Relaxed surfaces of PbGe2O6 (P-31m)

Miller indices refer to the conventional cell with roughly a = 5.0 Å, c = 4.5 Å. A slab's termination, or an adsorbate's site, needn't be the most stable one. Unless it was free, the lattice is the bulk crystal's, which may come from another functional.

A (10-11) slab (8 Ge, 24 O and 4 Pb atoms), relaxed in r2SCAN:
36
Lattice="4.9487 0 0 2.4744 6.2719 0 0 0 26.0602" pbc="T T F"
O 6.461 6.085 7.198
O 3.246 2.448 7.408
Ge 2.68 0.796 7.926
O 4.103 5.325 7.93
O 0.986 1.337 8.36
Pb 4.874 3.321 8.392
Ge 2.525 5.908 8.684
O 1.792 4.202 9.152
O 3.47 0.562 9.543
O 4.026 3.174 10.37
O 3.188 5.727 10.481
Ge 2.46 4.045 10.924
O 1.551 2.395 11.16
Pb 2.465 0.409 11.466
O 5.849 4.694 11.723
Ge 4.942 3.058 11.995
O 4.28 1.326 12.337
O 3.364 3.916 12.589
O 1.585 0.258 13.471
O 5.618 2.847 13.723
Ge 4.955 1.115 14.066
O 6.523 5.751 14.337
Pb 2.484 3.765 14.594
O 3.397 1.779 14.9
Ge 2.489 0.128 15.136
O 4.235 4.718 15.579
O 0.923 0.999 15.69
O 1.479 3.611 16.517
O 5.631 6.243 16.908
Ge 4.898 4.537 17.376
Pb 5.023 0.853 17.668
O 3.963 2.837 17.7
Ge 2.269 3.377 18.135
O 3.32 5.121 18.13
O 1.702 1.726 18.652
O 5.911 4.361 18.862

A (11-22) slab (28 Ge, 84 O and 14 Pb atoms), relaxed in r2SCAN:
126
Lattice="8.5714 0 0 0 13.4848 0 0 0 25.0996" pbc="T T F"
O 0.225 1.665 6.836
O 8.551 7.756 6.936
O 6.107 1.597 7.346
O 2.508 8.343 7.304
O 6.008 8.322 7.304
Pb 0.034 10.219 7.277
O 8.463 12.804 7.314
O 2.694 1.579 7.374
O 8.565 5.545 7.432
O 2.69 5.609 7.514
O 5.866 5.597 7.511
Ge 1.402 0.33 7.627
Ge 1.468 6.889 7.61
Ge 7.073 6.887 7.614
O 5.739 12.272 7.6
O 2.523 12.42 7.569
Ge 6.904 0.064 7.74
Pb 0.049 3.508 7.668
O 4.258 10.006 8.718
O 4.324 3.275 8.779
O 1.658 3.49 9.042
O 7.005 3.463 9.037
Pb 4.283 5.468 9.014
Ge 5.708 8.849 9.048
O 1.549 10.184 8.989
O 7.033 10.152 8.973
Pb 4.157 12.169 9.027
Ge 5.734 2.097 9.121
Ge 2.837 8.834 9.057
Ge 2.912 2.1 9.153
O 7.074 0.715 9.42
O 1.441 0.817 9.373
O 4.306 0.892 9.402
O 1.48 7.426 9.354
O 7.064 7.416 9.356
O 4.274 7.646 9.354
O 0.011 5.082 10.516
O 8.559 11.85 10.476
O 5.824 5.244 10.694
O 2.76 5.251 10.701
O 2.715 12.025 10.684
O 5.797 11.994 10.664
Ge 1.427 10.649 10.783
Ge 7.104 10.65 10.758
Ge 1.465 3.909 10.859
Ge 7.133 3.909 10.859
Pb 8.56 7.282 10.905
O 2.731 9.281 10.92
O 5.81 9.274 10.908
Pb 0.012 0.524 10.98
O 2.766 2.532 10.984
O 5.843 2.535 10.969
O 0.015 2.723 11.127
O 8.558 9.473 11.125
O 4.287 0.162 12.219
O 4.281 6.903 12.195
O 1.581 0.328 12.44
O 6.997 0.32 12.428
O 1.565 7.062 12.381
O 6.984 7.066 12.379
Ge 2.88 5.711 12.525
Ge 5.687 5.703 12.515
Pb 4.267 9.078 12.473
Ge 5.695 12.446 12.49
Pb 4.3 2.336 12.568
O 1.57 11.094 12.612
O 6.986 11.085 12.601
Ge 2.872 12.453 12.55
O 1.583 4.347 12.662
O 7.002 4.351 12.66
O 4.286 4.511 12.846
O 4.28 11.252 12.822
O 0.009 1.94 13.916
O 8.552 8.69 13.913
O 2.757 2.14 14.132
O 5.836 2.133 14.121
Pb 0.007 4.132 14.136
O 2.724 8.878 14.072
O 5.801 8.881 14.057
Pb 8.555 10.889 14.06
Ge 1.434 7.504 14.182
Ge 7.102 7.505 14.181
Ge 1.463 0.763 14.283
Ge 7.14 0.764 14.257
O 2.743 6.17 14.347
O 5.807 6.163 14.34
O 2.77 12.905 14.376
O 5.852 12.873 14.356
O 8.556 6.331 14.524
O 0.008 13.049 14.565
O 4.261 10.521 15.639
O 1.493 10.699 15.621
O 4.293 3.768 15.686
O 1.503 3.998 15.685
O 7.087 3.988 15.686
O 7.126 10.597 15.667
Ge 2.833 9.317 15.919
Ge 5.655 9.314 15.887
Ge 2.859 2.564 15.993
Ge 5.73 2.579 15.984
Pb 4.284 5.946 16.027
O 6.909 7.924 15.999
O 1.562 7.951 16.003
Pb 4.411 12.73 16.013
O 7.018 1.229 16.052
O 1.534 1.261 16.067
O 4.309 1.408 16.323
O 4.243 8.138 16.262
Ge 1.663 11.349 17.3
Ge 1.494 4.527 17.427
Ge 7.099 4.524 17.431
Pb 8.518 7.905 17.372
Ge 7.165 11.083 17.414
O 2.828 12.626 17.44
O 2.701 5.816 17.529
O 5.877 5.804 17.527
O 6.044 12.478 17.472
O 0.002 5.869 17.608
O 2.559 3.091 17.737
O 6.059 3.071 17.737
O 2.46 9.817 17.695
O 5.873 9.834 17.667
O 0.104 12.094 17.726
Pb 8.533 1.194 17.763
O 0.016 3.658 18.104
O 8.342 9.749 18.204

A (10-12) slab (12 Ge, 36 O and 6 Pb atoms), relaxed in r2SCAN:
54
Lattice="4.9487 0 0 0 9.718 0 0 0 26.3299" pbc="T T F"
O 2.053 0.964 7.047
O 2.849 4.109 7.257
Ge 2.202 2.535 7.831
O 3.963 8.804 7.827
O 1.503 7.788 8.199
Pb 2.429 5.888 8.326
O 0.648 3.032 8.438
Ge 2.521 9.605 8.509
O 3.136 1.647 9.127
O 4.333 6.393 9.123
Ge 4.898 8.246 9.273
O 0.931 0.107 9.503
O 1.53 5.09 10.058
Pb 0.007 2.123 10.185
O 3.33 8.815 10.181
O 3.986 4.138 10.558
Ge 4.912 5.738 10.854
O 0.662 7.478 10.887
O 1.78 2.77 11.325
Ge 2.461 4.505 11.587
O 3.344 6.161 11.765
O 4.046 1.377 11.994
Pb 2.454 8.151 12.035
O 0.868 5.099 12.396
O 1.559 0.382 12.468
Ge 2.468 1.991 12.849
O 3.139 3.724 13.137
O 4.284 8.687 13.193
Ge 0.006 0.703 13.481
O 0.915 2.312 13.862
O 1.607 7.312 13.933
O 3.377 1.316 14.336
Pb 0.02 4.26 14.295
O 4.08 6.25 14.565
Ge 0.013 7.906 14.743
O 0.695 9.642 15.005
O 1.813 4.933 15.443
Ge 2.511 6.673 15.476
O 3.437 8.274 15.772
Pb 2.467 0.57 16.145
O 4.093 3.596 16.149
O 0.945 7.321 16.272
O 1.543 2.586 16.827
Ge 2.525 4.166 17.056
O 4.287 1.047 17.203
O 3.09 6.018 17.207
Ge 4.902 2.807 17.821
O 1.827 9.38 17.892
Pb 0.046 6.524 18.003
O 0.971 4.624 18.131
Ge 0.273 0.158 18.499
O 3.46 3.608 18.503
O 4.574 8.303 19.072
O 0.421 1.73 19.283

A (11-21) slab (20 Ge, 60 O and 10 Pb atoms), relaxed in r2SCAN:
90
Lattice="6.7424 0 0 -2.5881 13.2341 0 0 0 25.3045" pbc="T T F"
Pb 6.631 0.089 7.149
O 3.222 0.831 7.865
O 5.214 3.24 7.908
O 0.292 5.277 7.878
O 3.942 9.963 7.938
O 1.795 7.528 8.017
O -1.039 11.965 7.952
O 2.086 3.775 8.326
O 0.801 10.508 8.253
Ge 0.156 3.573 8.439
Ge 1.912 5.755 8.456
O 3.728 5.859 8.52
O -0.766 8.385 8.549
Ge -1.088 10.183 8.461
Ge 0.707 12.388 8.455
O 0.486 1.711 8.581
O 2.584 12.412 8.599
Pb 3.636 2.521 9.233
Pb 2.396 9.188 9.267
O 0.045 3.504 10.249
O 5.182 1.278 10.341
O 1.967 5.869 10.271
O 3.913 7.903 10.299
O -1.207 10.165 10.266
O 0.718 12.5 10.255
Ge 3.917 6.012 10.38
Ge -0.967 8.21 10.398
Ge 0.294 1.622 10.467
O -0.964 6.332 10.479
Ge 2.628 12.637 10.475
O -2.256 12.965 10.525
O 4.075 4.185 10.738
O 2.122 1.791 10.783
O 0.855 8.437 10.753
O 2.794 10.8 10.778
Pb 0.501 5.124 11.642
Pb -0.789 11.755 11.68
O 0.241 1.823 12.339
O 3.709 6.04 12.284
O -1.047 8.431 12.286
O 2.412 12.645 12.333
O 2.034 3.867 12.575
Ge 3.876 4.197 12.628
Ge 0.788 8.621 12.632
O 0.744 10.494 12.584
Ge 2.095 1.99 12.677
O 3.936 2.321 12.729
O 2.638 8.928 12.721
Ge 2.594 10.8 12.672
O 2.262 0.147 13.021
O 5.73 4.364 12.966
O 0.97 6.776 12.972
O 4.43 10.99 13.019
Pb 4.172 7.667 13.625
Pb 5.469 1.063 13.662
O 3.849 4.396 14.521
O 0.588 8.621 14.526
O 1.895 2.002 14.567
O 2.527 10.984 14.551
Ge 5.677 4.565 14.838
O -1.105 6.456 14.78
Ge 0.755 6.784 14.83
O -2.396 13.09 14.825
Ge 2.053 0.175 14.924
Ge 4.349 11.211 14.906
O 4.004 0.318 15.033
O 0.788 4.91 14.963
O 2.665 6.921 15.049
O 4.59 9.256 15.038
O -0.531 11.518 15.006
O 5.925 2.683 15.055
Pb 0.986 10.234 16.038
Pb 2.335 3.666 16.072
O 5.485 4.477 16.723
O 0.798 7.01 16.705
O 2.242 0.328 16.784
Ge 4.058 0.432 16.848
Ge 2.675 7.033 16.85
Ge 4.47 9.238 16.844
O 4.148 11.036 16.755
Ge 5.814 2.614 16.865
O 3.884 2.412 16.978
O 2.581 8.914 17.051
O 1.588 11.893 17.288
O 5.678 0.91 17.427
O 0.757 2.947 17.396
O 2.748 5.356 17.44
O 4.421 7.457 17.352
O -0.56 9.459 17.367
Pb -0.661 6.099 18.155
